Relaxed surfaces of ZnPS3 (P-1)

Miller indices refer to the conventional cell with roughly a = 6.0 Å, b = 6.2 Å, c = 8.1 Å, alpha = 98.5°, beta = 104.2°, gamma = 118.3°. A slab's termination, or an adsorbate's site, needn't be the most stable one. Unless it was free, the lattice is the bulk crystal's, which may come from another functional.

A (001) slab (4 P, 12 S and 4 Zn atoms), relaxed in r2SCAN:
20
Lattice="5.9948 0 0 -2.9294 5.3933 0 0 0 24.9649" pbc="T T F"
S 3.662 4.164 6.969
S 3.343 0.535 7.554
S 0.615 2.564 7.675
P -0.59 4.217 7.953
Zn 5.535 0.443 8.243
Zn 1.662 2.534 9.859
P -1.139 4.161 10.136
S 0.582 0.417 10.423
S 3.861 2.444 10.529
S 0.606 4.22 11.119
S 1.811 1.753 13.846
S -1.444 3.528 14.436
S 4.765 0.162 14.542
P 3.556 1.811 14.829
Zn 0.755 3.438 15.106
Zn 5.806 0.136 16.722
P 3.007 1.755 17.012
S 1.802 3.409 17.29
S 2.004 0.044 17.411
S 4.75 1.809 17.996

A (01-2) slab (8 P, 24 S and 8 Zn atoms), relaxed in r2SCAN:
40
Lattice="5.9948 0 0 1.721 10.8376 0 0 0 28.7105" pbc="T T F"
S 5.525 5.882 7.031
S 2.253 4.021 7.57
Zn 3.511 5.9 8.036
P 6.565 4.767 8.375
S 2.336 7.513 9.129
S 5.335 3.338 9.224
P 1.2 6.119 10.063
S 2.638 1.651 10.383
S 5.435 6.797 10.778
Zn 0.448 2.029 10.973
Zn 4.372 4.723 11.01
S 7.106 10.761 11.05
S 2.137 4.997 11.474
P 3.643 0.587 11.78
S 4.159 9.97 12.616
S 5.43 3.375 12.708
P 4.197 1.921 13.512
S 1.453 8.328 13.811
S 2.454 2.591 14.235
Zn 1.397 0.486 14.329
Zn 5.246 8.68 14.382
S 4.19 6.574 14.476
S 5.191 0.837 14.899
P 2.446 7.245 15.199
S 1.213 5.791 16.002
S 4.205 10.033 16.094
P 3 8.578 16.931
S 4.506 4.168 17.236
Zn 2.272 4.442 17.701
Zn 6.196 7.137 17.737
S 7.252 9.242 17.66
S 1.208 2.369 17.932
S 4.005 7.515 18.328
P 5.443 3.047 18.648
S 1.308 5.828 19.487
S 4.308 1.653 19.581
P 6.073 4.399 20.336
Zn 3.132 3.266 20.674
S 4.39 5.144 21.14
S 1.119 3.283 21.679

A (011) slab (6 P, 18 S and 6 Zn atoms), relaxed in r2SCAN:
30
Lattice="5.9948 0 0 -1.0726 10.3964 0 0 0 25.2681" pbc="T T F"
S 0.616 0.429 7.03
S 3.726 2.19 7.474
P 5.482 1.585 8.254
Zn 0.722 9.992 8.789
S 2.748 9.024 8.974
S 0.436 3.163 9.118
Zn 2.66 2.725 9.49
P 4.852 0.137 9.86
S 3.707 4.639 10.531
S -0.526 9.879 10.727
S 3.621 1.199 11.138
S 0.735 6.277 11.07
P 2.481 5.669 11.841
Zn 4.731 3.136 12.135
S 0.933 2.622 12.587
S 3.477 7.214 12.681
Zn -0.321 6.7 13.133
P 1.929 4.167 13.427
S 0.789 8.637 14.13
S 3.674 3.559 14.198
S 3.863 10.354 14.541
S 0.702 5.197 14.737
P -0.442 9.699 15.408
Zn 1.75 7.112 15.778
S 3.974 6.674 16.151
S 1.662 0.813 16.295
Zn 2.615 10.241 16.479
P 4.922 8.251 17.014
S 0.684 7.646 17.794
S 3.794 9.407 18.239
